Relaxed structures from a DFT study of an O vacancy near the interface of amorphous ZrO2 on amorphous Al2O3

They can include metastable forms and reference structures, such as a clean host or a free molecule. Learned potentials proposed many of the starting structures, and made any amorphous part.

A periodic cell (Al52O157Zr40, charge -1, net moment 1 μB), relaxed in r2SCAN:
249
Lattice="11 0 0 0 11 0 0 0 23.5601" pbc="T T T"
Al 7.741 5.645 0.042
Al 1.186 1.612 0.051
O 0.707 4.521 0.072
Zr 0.034 6.569 0.144
Al 3.297 7.143 0.091
Zr 4.615 2.238 0.441
Zr 1.107 9.49 0.399
O 9.598 3.101 0.451
O 3.741 5.419 0.547
O 2.272 0.184 0.613
O 7.084 7.202 0.554
Zr 8.134 1.794 0.865
O 10.1 8.298 1.048
Zr 8.032 8.878 1.079
Zr 4.489 9.972 1.055
O 1.679 7.557 1.263
O 4.386 7.771 1.43
O 8.58 10.925 1.429
O 7.417 4.911 1.647
O 6.314 9.796 1.766
Zr 5.384 5.767 1.907
O 4.348 1.049 2.007
O 4.967 3.648 2.004
Zr 10.949 3.815 2.08
O 10.29 5.881 2.1
O 0.763 9.794 2.415
O 6.957 1.604 2.623
O 3.324 9.852 2.709
Zr 2.105 0.575 2.791
O 1.598 4.178 3.039
Zr 10.633 8.011 3.055
O 8.497 8.911 3.125
Zr 2.965 7.905 3.241
O 9.449 3.403 3.375
O 3.906 6.117 3.37
O 6.612 6.684 3.406
Zr 8.314 5.266 3.528
Zr 7.428 10.77 3.468
Zr 5.176 2.396 3.611
O 1.257 6.996 3.895
O 3.298 1.573 4.135
O 9.072 0.71 4.2
O 6.797 3.881 4.22
O 9.398 6.94 4.424
O 0.964 0.76 4.456
Zr 2.575 4.979 4.55
O 6.043 9.554 4.462
O 4.31 3.903 4.716
Zr 7.436 7.92 4.864
Zr 8.34 2.542 4.986
O 10.919 8.945 4.964
O 6.459 1.423 5.184
O 3.414 8.395 5.155
Zr 10.398 10.826 5.507
O 1.752 3.394 5.641
O 8.464 9.652 5.645
O 7.505 5.94 5.695
Zr 2.329 1.423 5.979
Zr 5.767 4.748 5.972
Zr 10.874 7.149 6.087
Zr 4.762 9.452 6.143
O 1.574 5.918 6.171
O 4.139 0.419 6.31
O 10.027 1.966 6.284
O 10.172 5.161 6.291
O 4.15 5.938 6.473
O 7.656 3.434 6.737
O 6.49 8.3 6.663
O 1.302 10.867 6.772
O 4.824 3.261 7.196
Zr 0.722 4.13 7.219
Zr 5.78 1.437 7.392
Zr 8.459 5.207 7.528
O 1.089 8.098 7.462
Zr 7.811 9.684 7.572
O 9.932 10.452 7.576
O 7.791 0.792 7.667
Zr 2.867 6.91 7.675
O 9.364 7.324 7.651
O 1.581 2.335 7.926
O 5.823 10.371 7.921
O 6.402 5.314 7.973
O 3.749 8.756 7.976
Zr 9.552 1.61 8.243
O 9.994 3.735 8.432
Zr 0.755 9.881 8.45
O 1.526 5.467 8.558
O 3.999 1.029 8.91
Zr 5.086 4.232 9.024
O 6.186 2.443 9.209
O 4.082 6.077 9.435
O 0.012 0.748 9.525
O 8.401 9.288 9.494
Zr 4.323 10.068 9.531
O 8.591 5.585 9.568
Zr 2.259 1.787 9.787
O 3.207 3.662 9.797
O 2.201 10.438 9.831
Zr 9.476 7.45 9.899
O 8.936 2.175 10.134
O 0.062 8.728 10.051
O 5.796 8.51 10.16
O 2.288 7.428 10.316
Zr 2.114 5.351 10.501
O 0.811 3.721 10.646
Zr 9.601 4.059 10.616
O 5.847 10.969 10.691
Zr 5.632 1.911 11.094
O 5.6 4.07 11.069
O 10.663 6.08 11.091
Zr 4.483 7.291 11.083
Zr 7.297 9.625 11.187
Zr 10.194 0.858 11.461
O 3.717 1.62 11.469
O 3.692 9.143 11.466
O 8.465 7.853 11.596
Zr 1.573 8.972 11.573
O 1.295 1.447 11.767
O 8.23 0.345 11.944
O 8.252 4.477 12.151
O 3.262 5.925 12.212
O 6.181 6.583 12.214
O 10.176 2.734 12.283
Al 6.528 4.85 12.281
O 10.947 10.113 12.308
Al 0.883 3.182 12.372
Al 2.746 1.233 12.92
O 6.479 2.12 12.934
Al 10.788 6.297 12.866
O 1.147 7.472 13.033
Al 7.568 7.363 13.121
O 0.695 4.798 13.208
O 6.982 9.113 13.171
O 2.118 10.479 13.403
Al 8.119 1.352 13.517
O 2.225 2.909 13.55
O 9.123 6.333 13.69
O 4.249 0.653 13.837
Al 2.758 6.602 13.809
O 9.817 0.748 13.875
O 6.628 4.642 14.044
Al 8.415 4.568 14.132
O 3.565 8.198 14.144
Al 0.323 10.681 14.065
Al 5.628 1.546 14.404
Al 3.585 10.021 14.428
O 8.647 2.836 14.464
O 7.034 0.479 14.721
O 4.392 5.882 14.671
Al 1.535 4.084 14.844
Al 6.866 9.708 14.84
O 6.787 7.329 14.908
O 0.86 1.2 15.082
Al 10.224 2.127 15.095
Al 4.922 7.549 15.188
Al 5.413 4.635 15.306
O 1.959 5.828 15.253
O 5.195 9.503 15.439
O 10.825 9.643 15.406
O 10.836 3.836 15.483
O 5.223 2.84 15.551
O 8.237 9.186 15.828
O 8.431 5.218 15.96
O 3.049 10.774 15.953
Al 8.207 7.315 16.086
Al 2.191 1.324 16.229
O 2.39 3.184 16.176
O 9.983 7.083 16.39
O 9.643 1.228 16.511
Al 9.328 10.426 16.547
Al 10.24 5.185 16.606
Al 0.058 8.458 16.696
O 4.327 7.383 16.855
Al 2.255 6.239 16.995
O 5.857 4.896 17.059
Al 4.353 10.296 17.164
Al 5.495 2.42 17.319
O 1.627 7.91 17.341
O 5.272 0.75 17.398
O 7.241 2.844 17.523
Al 7.646 4.648 17.494
O 0.712 5.488 17.539
O 7.357 7.17 17.672
Al 8.506 1.658 17.756
O 10.347 9.701 17.825
O 8.018 10.979 17.804
O 2.475 1.532 17.936
Al 2.527 3.374 17.973
Al 5.616 7.634 18.007
O 9.564 4.349 18.087
O 3.19 5.171 18.072
O 5.558 9.361 18.201
O 2.987 10.06 18.387
O 4.406 3.164 18.586
Al 4.905 4.981 18.639
Al 2.141 8.649 18.876
Al 6.915 10.226 18.911
O 1.148 3.529 19.144
Al 0.139 5.04 19.22
O 7.601 5.108 19.233
O 9.11 2.053 19.332
Al 2.688 0.491 19.445
O 5.305 6.585 19.359
Al 8.011 6.945 19.445
Al 10.686 10.37 19.441
O 9.747 6.831 19.622
O 0.861 0.615 19.746
O 7.692 8.839 19.7
Al 8.791 3.834 19.771
O 0.681 8.972 19.831
O 1.134 6.23 20.156
O 3.054 7.918 20.164
O 6.69 0.426 20.269
Al 1.004 2.283 20.402
O 2.756 1.994 20.459
O 5.342 4.432 20.458
Al 3.977 3.212 20.589
Al 0.005 7.534 20.585
O 9.441 10.788 20.593
Al 8.25 1.278 20.739
O 10.226 4.27 20.719
O 3.746 10.627 20.75
Al 2.699 6.312 21.004
O 7.829 3.044 21.069
Al 5.719 6.071 21.195
O 7.262 6.944 21.154
O 2.978 4.528 21.34
Al 5.266 0.281 21.448
Al 7.243 8.675 21.403
Al 3.962 8.875 21.39
O 5.063 2.218 21.601
O 5.664 9.361 21.682
Al 6.375 3.45 21.878
O 4.33 6.958 21.94
O 0.418 2.405 22.08
O 0.024 8.052 22.278
Al 9.478 10.615 22.352
O 8.409 0.995 22.512
Al 10.327 3.862 22.511
O 6.384 5.061 22.614
O 1.958 6.375 22.65
O 8.37 9.267 22.611
O 9.388 5.506 22.957
O 3.114 8.941 23.045
Al 2.488 4.561 23.115
O 0.005 10.934 23.104
O 5.069 0.336 23.223
O 6.568 2.681 23.53
O 2.748 2.796 23.453

A periodic cell (Al52O157Zr40), relaxed in r2SCAN:
249
Lattice="11 0 0 0 11 0 0 0 23.5601" pbc="T T T"
Zr 0.184 6.899 0.022
Al 0.984 1.64 0.067
O 6.55 2.536 0.076
Al 7.802 5.384 0.119
O 8.015 7.093 0.355
O 3.652 5.298 0.46
Zr 5.063 9.479 0.486
Zr 4.502 2.105 0.602
Zr 1.529 9.577 0.647
Zr 8.404 2.023 0.874
O 4.776 7.465 1.029
O 10.605 2.362 1.067
O 10.542 8.646 1.053
Zr 8.457 8.84 1.083
O 2.048 7.509 1.186
O 1.957 0.713 1.297
O 8.688 0.114 1.399
O 6.609 9.645 1.665
O 7.269 4.951 1.757
O 3.54 9.695 1.791
Zr 5.231 5.621 1.885
O 4.891 3.595 2.005
O 10.295 6.113 1.997
Zr 10.919 4.16 2.085
O 4.67 1.025 2.274
O 7.32 1.885 2.772
O 1.299 9.493 2.757
O 1.583 4.276 2.986
Zr 3.035 8.019 2.984
Zr 2.701 0.196 3.118
Zr 10.777 8.036 3.123
O 8.743 9.087 3.195
Zr 7.517 10.888 3.194
O 3.962 6.256 3.344
O 6.654 6.836 3.359
O 9.452 3.733 3.539
Zr 8.149 5.418 3.6
Zr 5.261 2.52 3.746
O 1.49 6.968 3.777
O 3.453 1.694 4.298
O 6.87 4.014 4.398
O 9.437 6.933 4.395
O 8.969 0.565 4.529
O 1.153 0.704 4.492
Zr 2.497 5.201 4.549
O 3.496 9.45 4.472
O 6.315 9.822 4.485
O 4.324 4.133 4.648
Zr 7.47 8.098 4.84
O 0.126 8.915 5.015
Zr 8.39 2.505 5.054
O 6.421 1.63 5.298
Zr 10.61 10.785 5.545
O 1.771 3.554 5.609
O 7.466 6.074 5.724
Zr 5.607 5.066 5.981
O 8.862 9.055 6.005
Zr 2.316 1.572 6.052
Zr 4.725 9.64 6.128
O 1.394 6.08 6.189
O 10.185 2.095 6.263
O 10.03 5.242 6.34
O 3.978 6.274 6.303
Zr 10.552 7.298 6.255
O 4.124 0.571 6.44
O 6.386 8.449 6.582
O 7.879 3.342 6.864
O 1.338 10.954 6.872
O 4.828 3.431 7.152
Zr 0.639 4.219 7.16
Zr 5.79 1.559 7.397
O 7.788 0.808 7.567
Zr 8.393 5.199 7.639
O 0.936 8.191 7.564
Zr 7.81 9.728 7.621
O 9.934 10.605 7.595
Zr 2.657 7.018 7.759
O 3.643 8.884 7.803
O 1.621 2.467 7.921
O 6.327 5.411 7.932
O 9.286 7.23 7.896
O 5.795 10.465 7.917
Zr 9.504 1.726 8.188
O 10.015 3.819 8.501
Zr 0.697 9.997 8.55
O 1.46 5.474 8.567
O 4.029 1.142 9.03
Zr 5.045 4.293 9.04
O 6.201 2.538 9.193
O 4.052 6.138 9.376
O 0.021 0.881 9.523
O 8.355 9.332 9.504
Zr 4.292 10.13 9.499
O 8.467 5.549 9.684
Zr 2.198 1.865 9.827
O 3.192 3.737 9.801
O 2.194 10.52 9.853
Zr 9.446 7.436 9.988
O 8.895 2.186 10.116
O 5.745 8.559 10.091
O 10.998 8.793 10.113
O 2.244 7.475 10.197
Zr 2.066 5.375 10.506
Zr 9.563 4.045 10.648
O 0.823 3.706 10.672
O 5.777 10.991 10.729
Zr 4.467 7.322 11.043
Zr 5.529 1.947 11.051
O 5.543 4.109 11.071
O 10.648 6.082 11.101
Zr 7.236 9.658 11.208
O 3.653 9.145 11.439
Zr 10.162 0.866 11.46
O 3.631 1.72 11.514
O 8.412 7.898 11.629
Zr 1.535 8.979 11.607
O 1.237 1.439 11.807
O 8.202 0.34 11.933
O 8.207 4.46 12.177
O 3.222 5.986 12.17
O 6.147 6.606 12.19
O 10.137 2.74 12.288
Al 6.489 4.87 12.274
O 10.916 10.122 12.318
Al 0.85 3.183 12.399
Al 2.689 1.228 12.948
O 6.417 2.094 12.884
Al 10.753 6.296 12.891
O 1.115 7.478 13.022
Al 7.517 7.378 13.133
O 0.676 4.81 13.199
O 6.904 9.131 13.177
O 2.077 10.453 13.408
Al 8.066 1.343 13.507
O 2.181 2.905 13.579
O 9.079 6.333 13.674
O 4.202 0.627 13.822
Al 2.749 6.594 13.805
O 9.772 0.74 13.865
O 6.568 4.624 14.03
Al 8.36 4.542 14.112
O 3.549 8.194 14.137
Al 0.277 10.67 14.076
Al 5.577 1.537 14.363
Al 3.55 10.008 14.433
O 8.581 2.811 14.466
O 4.361 5.872 14.648
O 6.98 0.483 14.712
Al 1.499 4.069 14.856
O 6.758 7.32 14.889
Al 6.831 9.719 14.854
O 0.82 1.173 15.087
Al 10.168 2.096 15.092
O 1.942 5.811 15.234
Al 4.901 7.535 15.182
Al 5.356 4.601 15.29
O 10.783 3.802 15.421
O 10.788 9.623 15.415
O 5.169 2.801 15.541
O 5.171 9.492 15.472
O 8.207 9.183 15.826
O 8.38 5.191 15.924
O 3.028 10.755 15.958
Al 8.181 7.298 16.06
Al 2.157 1.295 16.23
O 2.347 3.16 16.185
O 9.962 7.036 16.309
O 9.6 1.187 16.514
Al 10.18 5.139 16.548
Al 9.308 10.39 16.584
Al 0.019 8.406 16.673
O 4.309 7.379 16.845
O 5.827 4.852 17.025
Al 2.21 6.182 16.989
Al 4.341 10.234 17.168
Al 5.45 2.369 17.31
O 1.562 7.834 17.339
Al 7.615 4.55 17.43
O 0.688 5.35 17.444
O 5.205 0.71 17.467
O 7.198 2.767 17.511
O 7.325 7.199 17.632
Al 8.497 1.624 17.786
O 10.346 9.642 17.845
O 2.46 1.5 17.935
O 8.016 10.939 17.882
Al 2.496 3.35 17.971
O 9.508 4.225 18.006
Al 5.597 7.625 17.989
O 3.174 5.151 18.086
O 5.56 9.341 18.27
O 2.933 9.972 18.356
O 4.383 3.142 18.588
Al 4.917 4.957 18.631
Al 2.064 8.575 18.872
Al 6.936 10.167 19.007
O 1.097 3.438 19.146
Al 0.06 4.943 19.101
O 7.535 5.053 19.145
O 9.728 6.689 19.215
O 5.36 6.56 19.332
Al 2.747 0.414 19.389
O 9.113 2.041 19.357
Al 7.986 6.884 19.355
Al 10.697 10.276 19.475
Al 8.689 3.801 19.748
O 0.929 0.479 19.757
O 7.749 8.792 19.778
O 0.612 8.829 19.912
O 1.122 6.141 19.972
O 3.087 7.845 20.056
O 6.735 0.352 20.417
Al 1.058 2.157 20.361
Al 10.851 7.298 20.374
O 2.812 1.888 20.453
O 5.309 4.418 20.461
Al 3.971 3.197 20.562
O 3.952 10.522 20.627
O 9.507 10.813 20.628
O 10.092 4.387 20.669
Al 8.301 1.274 20.786
Al 2.671 6.239 20.852
O 7.682 2.99 21.001
O 7.357 6.827 21.115
Al 5.78 6.009 21.159
O 2.888 4.45 21.276
Al 4.069 8.76 21.255
Al 5.225 0.439 21.432
Al 7.456 8.554 21.519
O 5.013 2.248 21.663
O 4.347 6.842 21.811
O 0.39 2.433 21.988
Al 6.361 3.392 22.017
O 10.204 7.2 21.959
O 5.783 9.094 21.959
Al 10.419 3.897 22.342
Al 9.72 10.733 22.388
O 8.761 1.219 22.548
O 1.96 6.45 22.47
O 8.525 9.442 22.641
O 6.36 5.043 22.692
O 3.239 8.894 22.866
Al 2.404 4.493 23.032
O 0.326 10.962 23.066
O 4.929 0.299 23.184
O 9.01 4.112 23.41
Al 3.372 7.036 23.449
O 2.606 2.747 23.515
O 0.625 4.645 23.508

A periodic cell (Al52O157Zr40, charge +2), relaxed in r2SCAN:
249
Lattice="11 0 0 0 11 0 0 0 23.5601" pbc="T T T"
Al 1.002 1.654 0.14
O 6.488 2.471 0.09
Zr 0.226 6.671 0.142
O 3.459 5.299 0.396
Zr 5.283 9.327 0.426
Zr 4.461 1.917 0.577
Zr 1.66 9.692 0.627
Zr 8.365 2.204 0.873
O 4.668 7.414 1.039
O 10.74 8.7 0.959
O 2.002 7.548 1.144
Zr 8.553 8.432 1.218
O 8.807 0.308 1.348
O 2.174 0.651 1.262
O 10.846 2.317 1.402
Zr 5.153 5.415 1.583
O 6.843 9.585 1.589
O 7.248 4.97 1.661
O 3.699 9.653 1.727
O 9.816 6.587 1.831
O 4.75 3.493 1.929
O 4.775 0.932 2.321
O 1.472 9.548 2.719
O 7.326 1.942 2.773
O 7.368 7.255 2.924
Zr 3.264 7.945 2.871
O 1.631 4.238 2.974
Zr 7.703 10.944 3.038
Zr 2.944 0.076 3.147
Zr 10.979 8.097 3.12
O 9.079 9.235 3.153
Zr 0.355 2.843 3.305
O 4.193 6.164 3.259
Zr 8.292 5.536 3.43
Zr 5.3 2.505 3.715
O 1.688 6.975 3.693
O 9.554 3.713 3.751
O 6.865 4.099 4.208
O 1.015 1.01 4.253
O 3.478 1.643 4.3
O 9.694 6.977 4.407
O 3.668 9.419 4.394
O 6.501 9.879 4.369
O 9.032 0.706 4.487
Zr 2.584 5.194 4.511
O 4.312 4.041 4.695
Zr 7.675 8.223 4.75
O 0.301 8.977 4.973
Zr 8.296 2.594 5.108
O 6.354 1.744 5.346
O 1.56 3.51 5.433
O 7.413 6.229 5.397
Zr 10.58 10.776 5.492
Zr 5.741 4.982 5.91
O 9.026 9.202 5.936
Zr 2.362 1.613 6.087
O 1.437 6.06 6.119
Zr 4.854 9.668 6.147
O 4.028 6.234 6.217
O 10.128 2.288 6.293
Zr 10.645 7.35 6.261
O 10.031 5.353 6.411
O 4.126 0.577 6.494
O 6.56 8.572 6.537
O 1.33 0.008 6.677
O 7.659 3.665 6.714
Zr 0.606 4.246 7.133
O 4.819 3.487 7.203
O 7.861 0.944 7.506
Zr 5.8 1.641 7.472
O 1.063 8.236 7.525
Zr 7.906 9.82 7.614
O 10.006 10.665 7.575
Zr 8.403 5.342 7.688
Zr 2.773 6.996 7.667
O 3.768 8.872 7.727
O 1.687 2.52 7.867
O 6.338 5.583 7.857
O 9.282 7.364 7.871
O 5.888 10.521 7.918
Zr 9.61 1.742 8.233
O 9.977 3.869 8.497
O 1.489 5.517 8.516
Zr 0.786 10.028 8.524
Zr 5.1 4.419 9.029
O 4.195 1.256 9.085
O 6.311 2.68 9.185
O 4.045 6.233 9.361
O 0.097 0.904 9.511
O 8.37 9.405 9.511
Zr 4.38 10.177 9.497
O 8.489 5.632 9.693
O 2.312 10.643 9.671
O 3.243 3.791 9.76
Zr 2.255 1.928 9.858
Zr 9.479 7.51 10.007
O 8.95 2.184 10.112
O 5.735 8.596 10.123
O 0.049 8.883 10.066
O 2.23 7.501 10.315
Zr 2.079 5.408 10.485
O 5.82 0.039 10.735
O 0.873 3.707 10.665
Zr 9.561 4.067 10.672
Zr 5.522 2.013 11.003
O 5.527 4.167 11.063
O 10.664 6.106 11.102
Zr 4.423 7.394 11.1
Zr 7.248 9.684 11.243
O 3.627 9.242 11.42
Zr 10.182 0.865 11.481
O 3.627 1.762 11.529
O 8.446 7.925 11.639
Zr 1.52 8.965 11.7
O 1.257 1.422 11.791
O 8.22 0.354 11.932
O 8.185 4.455 12.15
O 3.227 5.963 12.178
O 6.148 6.648 12.199
O 10.154 2.753 12.269
Al 6.471 4.909 12.278
O 10.893 10.103 12.345
Al 0.865 3.185 12.406
O 6.387 2.075 12.858
Al 10.752 6.279 12.91
Al 2.686 1.206 12.962
O 1.102 7.473 13.066
O 0.676 4.798 13.211
Al 7.531 7.386 13.158
O 6.933 9.138 13.205
O 2.043 10.435 13.447
Al 8.045 1.336 13.509
O 2.146 2.857 13.616
O 9.072 6.305 13.666
O 4.177 0.592 13.833
Al 2.766 6.544 13.839
O 9.771 0.748 13.856
O 6.548 4.616 14.018
Al 8.338 4.529 14.122
O 3.563 8.172 14.111
Al 0.239 10.648 14.138
Al 5.554 1.518 14.345
O 8.559 2.798 14.459
Al 3.536 9.984 14.47
O 6.96 0.476 14.708
O 4.35 5.862 14.671
Al 1.472 4.023 14.896
O 6.757 7.302 14.908
Al 6.821 9.719 14.889
Al 10.121 2.058 15.146
O 0.763 1.127 15.172
Al 4.904 7.526 15.207
Al 5.335 4.569 15.284
O 1.928 5.769 15.264
O 10.751 3.765 15.438
O 5.141 2.775 15.526
O 5.162 9.467 15.498
O 10.742 9.59 15.474
O 8.341 5.152 15.932
O 8.168 9.165 15.89
O 2.993 10.69 15.999
Al 8.135 7.287 16.125
O 2.319 3.108 16.219
Al 2.127 1.233 16.278
O 9.912 6.999 16.362
O 9.481 1.119 16.536
Al 10.132 5.092 16.564
Al 10.983 8.361 16.723
Al 9.287 10.324 16.678
O 4.314 7.392 16.873
O 5.791 4.795 17.022
Al 2.148 6.131 17.027
Al 4.32 10.17 17.228
Al 5.389 2.322 17.302
O 5.138 0.672 17.447
Al 7.581 4.452 17.411
O 1.517 7.782 17.39
O 7.143 2.681 17.531
O 0.636 5.294 17.47
O 7.295 7.192 17.706
Al 8.407 1.511 17.853
O 10.341 9.58 17.937
O 2.394 1.456 17.984
Al 2.431 3.307 18.001
O 9.455 4.16 18.008
O 8.02 10.809 18.044
O 3.132 5.114 18.116
Al 5.565 7.6 18.053
O 5.559 9.306 18.407
O 2.885 9.925 18.406
O 4.332 3.095 18.614
Al 4.887 4.897 18.622
Al 1.978 8.546 18.922
Al 10.983 4.892 19.119
O 7.455 4.958 19.111
O 1.041 3.39 19.188
Al 6.994 9.992 19.209
O 9.683 6.591 19.321
Al 2.683 0.372 19.419
O 9.066 1.962 19.404
O 5.309 6.487 19.369
Al 7.938 6.769 19.411
Al 10.616 10.2 19.614
Al 8.604 3.72 19.743
O 0.869 0.406 19.82
O 1.05 6.071 20.011
O 3.057 7.81 20.05
O 7.763 8.612 20.026
O 0.548 8.749 20.044
Al 0.978 2.095 20.395
O 6.738 0.275 20.519
O 2.737 1.842 20.497
O 5.262 4.328 20.515
Al 10.791 7.206 20.499
Al 3.888 3.152 20.573
O 10.013 4.305 20.648
O 3.943 10.483 20.658
O 9.481 10.752 20.832
Al 8.293 1.221 20.865
Al 2.596 6.228 20.851
O 7.59 2.933 21.015
Al 5.669 5.938 21.16
O 7.338 6.529 21.154
Al 4.055 8.728 21.236
O 2.824 4.446 21.305
Al 5.207 0.411 21.434
O 4.902 2.184 21.727
O 4.262 6.795 21.823
Al 7.529 8.216 21.822
Al 6.252 3.341 22.007
O 5.791 8.889 21.995
O 0.354 2.389 22.057
O 10.172 7.105 22.148
Al 10.363 3.86 22.299
O 1.831 6.709 22.397
O 8.79 1.312 22.612
Al 9.625 10.737 22.652
O 6.117 4.953 22.819
O 3.222 8.93 22.862
O 8.54 9.344 22.87
Al 2.325 4.33 23.015
O 5.007 0.165 23.191
O 0.346 10.966 23.178
O 8.927 4.12 23.318
O 0.589 4.666 23.315
Al 3.287 7.064 23.392
O 2.596 2.66 23.516
Al 7.702 5.401 23.534
O 7.559 7.165 23.557

A periodic cell (Al52O157Zr40, charge +2), relaxed in r2SCAN:
249
Lattice="11 0 0 0 11 0 0 0 23.5601" pbc="T T T"
Al 7.67 5.582 0.032
Zr 0.001 6.676 0.051
Al 3.273 7.33 0.06
Zr 4.727 2.332 0.393
O 3.656 5.623 0.602
O 7.001 7.125 0.619
Zr 8.181 1.664 0.848
O 10.148 2.443 0.761
O 1.538 0.822 0.928
Zr 1.069 9.731 0.925
O 10.048 8.256 1.05
Zr 7.971 8.829 1.107
Zr 4.514 10.06 1.071
O 1.589 7.718 1.261
O 8.595 10.841 1.427
O 4.342 7.907 1.483
O 7.511 4.895 1.678
O 6.312 9.818 1.833
Zr 5.32 5.855 1.875
O 4.29 1.126 2.001
O 5.07 3.748 1.989
Zr 10.892 3.904 2.067
O 10.314 5.873 2.148
O 2.845 9.994 2.296
O 6.976 1.561 2.533
O 1.53 3.136 2.667
O 0.325 9.789 2.697
Zr 2.258 1.199 2.871
Zr 10.575 7.91 3.116
O 8.457 8.844 3.141
Zr 2.897 7.991 3.187
O 3.855 6.189 3.336
O 6.597 6.64 3.434
Zr 8.231 5.293 3.502
Zr 7.462 10.749 3.547
Zr 5.354 2.484 3.595
O 9.517 3.581 3.555
O 1.31 6.902 3.878
O 9.187 0.707 4.187
O 3.572 1.73 4.298
O 6.997 3.836 4.289
O 1.171 0.844 4.52
O 9.357 6.894 4.458
O 6.055 9.54 4.486
O 4.52 4.064 4.67
Zr 2.879 5.254 4.916
Zr 7.429 7.926 4.912
O 3.423 8.57 4.994
O 6.63 1.348 5.073
Zr 8.471 2.439 5.08
O 10.944 8.85 5.074
Zr 10.572 10.791 5.471
O 1.916 3.546 5.616
O 8.479 9.659 5.613
O 7.513 5.939 5.75
Zr 2.464 1.478 6.107
Zr 5.876 4.71 6.059
Zr 10.82 7.159 6.218
Zr 4.769 9.437 6.187
O 4.225 0.397 6.332
O 10.128 1.982 6.29
O 10.163 5.153 6.323
O 1.565 6.023 6.327
O 4.095 5.933 6.446
O 6.506 8.298 6.695
O 7.704 3.408 6.757
O 1.391 10.876 6.792
O 4.835 3.215 7.195
Zr 0.736 4.131 7.213
Zr 5.798 1.399 7.5
O 9.984 10.472 7.519
O 7.83 0.803 7.632
Zr 8.485 5.195 7.606
O 1.042 8.111 7.596
Zr 7.856 9.694 7.576
O 9.321 7.329 7.686
O 1.633 2.362 7.898
Zr 2.759 6.948 7.93
O 6.405 5.261 8.026
O 3.742 8.761 7.971
O 5.869 10.35 7.962
Zr 9.584 1.611 8.267
O 10.002 3.722 8.441
Zr 0.766 9.937 8.501
O 1.482 5.382 8.637
O 3.99 1.016 8.873
Zr 5.056 4.173 9.08
O 6.194 2.404 9.261
O 4.128 6.038 9.433
O 0.044 0.769 9.526
O 8.447 9.327 9.495
O 8.618 5.589 9.604
Zr 4.334 10.059 9.571
Zr 2.259 1.79 9.832
O 3.19 3.659 9.851
Zr 9.502 7.465 9.935
O 2.222 10.454 9.867
O 8.958 2.152 10.14
O 5.83 8.513 10.146
O 0.073 8.759 10.086
O 2.288 7.396 10.154
O 0.805 3.652 10.641
Zr 9.619 4.035 10.645
Zr 2.052 5.335 10.6
O 5.843 10.96 10.701
O 5.587 4.039 11.099
O 10.714 6.065 11.075
Zr 4.557 7.248 11.062
Zr 5.658 1.885 11.18
Zr 7.313 9.63 11.194
O 3.696 9.072 11.43
Zr 10.19 0.851 11.503
O 3.725 1.581 11.454
O 8.498 7.863 11.602
Zr 1.579 8.966 11.587
O 1.307 1.422 11.784
O 8.214 0.362 11.951
O 8.255 4.432 12.143
O 3.286 5.971 12.183
O 6.225 6.564 12.184
O 10.192 2.731 12.312
Al 6.541 4.827 12.29
O 10.972 10.11 12.31
Al 0.906 3.147 12.383
Al 2.767 1.209 12.932
Al 10.808 6.286 12.862
O 6.487 2.118 12.989
O 1.166 7.468 12.988
O 0.791 4.813 13.121
Al 7.591 7.354 13.124
O 6.992 9.107 13.157
O 2.142 10.455 13.396
O 2.264 2.897 13.54
Al 8.12 1.334 13.556
O 9.145 6.297 13.65
O 4.281 0.626 13.819
Al 2.796 6.605 13.799
O 9.835 0.739 13.852
O 6.632 4.625 14.043
Al 8.42 4.542 14.133
O 3.581 8.197 14.135
Al 0.348 10.675 14.07
Al 3.606 10.008 14.439
Al 5.635 1.514 14.452
O 8.647 2.814 14.483
O 4.413 5.873 14.641
O 7.045 0.45 14.743
Al 1.578 4.091 14.826
Al 6.87 9.678 14.843
O 6.797 7.332 14.883
O 0.881 1.198 15.063
Al 10.244 2.124 15.078
O 1.984 5.838 15.216
Al 4.931 7.539 15.183
Al 5.407 4.608 15.298
O 10.849 3.853 15.386
O 10.832 9.631 15.385
O 5.202 9.481 15.452
O 5.22 2.814 15.575
O 8.242 9.174 15.83
O 8.422 5.217 15.923
O 3.074 10.797 15.951
Al 8.196 7.316 16.087
Al 2.199 1.335 16.228
O 2.402 3.187 16.16
O 9.978 7.074 16.325
O 9.669 1.213 16.493
Al 10.242 5.193 16.528
Al 9.34 10.412 16.533
Al 0.061 8.433 16.662
O 4.281 7.35 16.839
O 5.852 4.873 17.043
Al 2.312 6.269 16.961
Al 4.343 10.309 17.186
Al 5.504 2.411 17.348
O 1.624 7.915 17.34
O 5.295 0.737 17.449
Al 7.644 4.618 17.439
O 0.736 5.487 17.431
O 7.258 2.82 17.532
O 7.292 7.167 17.637
Al 8.541 1.648 17.743
O 10.364 9.673 17.798
O 8.049 10.969 17.817
O 2.485 1.557 17.94
Al 2.548 3.401 17.95
O 9.568 4.321 18.005
Al 5.563 7.632 18.004
O 3.199 5.171 18.058
O 5.529 9.354 18.214
O 2.96 10.08 18.39
O 4.412 3.167 18.605
Al 4.915 4.969 18.633
Al 2.105 8.672 18.875
Al 6.906 10.228 18.896
O 1.12 3.548 19.073
Al 0.136 5.073 19.076
O 7.578 5.08 19.175
O 9.184 2.057 19.32
O 9.704 6.797 19.334
Al 2.704 0.523 19.441
O 5.271 6.585 19.37
Al 7.957 6.913 19.379
Al 10.686 10.348 19.396
O 0.86 0.593 19.722
Al 8.804 3.846 19.689
O 7.644 8.797 19.689
O 0.641 8.953 19.864
O 1.128 6.266 20.039
O 3.045 8.001 20.179
O 6.73 0.443 20.274
Al 0.965 2.275 20.264
Al 10.877 7.463 20.391
O 2.704 2.052 20.477
O 5.35 4.438 20.477
O 9.408 10.725 20.523
Al 3.941 3.255 20.645
O 10.214 4.441 20.599
Al 8.304 1.28 20.712
O 3.761 10.711 20.736
Al 2.642 6.413 20.961
O 7.907 3.063 21.057
Al 5.643 6.09 21.213
O 7.245 6.877 21.159
O 2.965 4.658 21.319
Al 5.294 0.319 21.428
Al 7.165 8.618 21.369
Al 3.926 8.982 21.4
O 5.093 2.239 21.598
O 5.643 9.402 21.662
Al 6.414 3.47 21.808
O 0.212 2.428 21.91
O 4.308 7.059 21.979
O 10.484 7.69 22.06
Al 9.401 10.418 22.237
Al 10.418 4.03 22.289
O 8.547 0.954 22.493
O 1.907 6.566 22.622
O 8.222 9.216 22.637
O 6.266 5.039 22.666
O 10.925 10.707 23.01
Al 2.538 4.683 23.101
O 9.323 5.196 23.106
O 3.146 9.145 23.103
O 5.076 0.373 23.225
Al 0.339 1.417 23.358
O 3.032 3.036 23.424
O 6.732 2.691 23.475
O 0.712 4.559 23.539
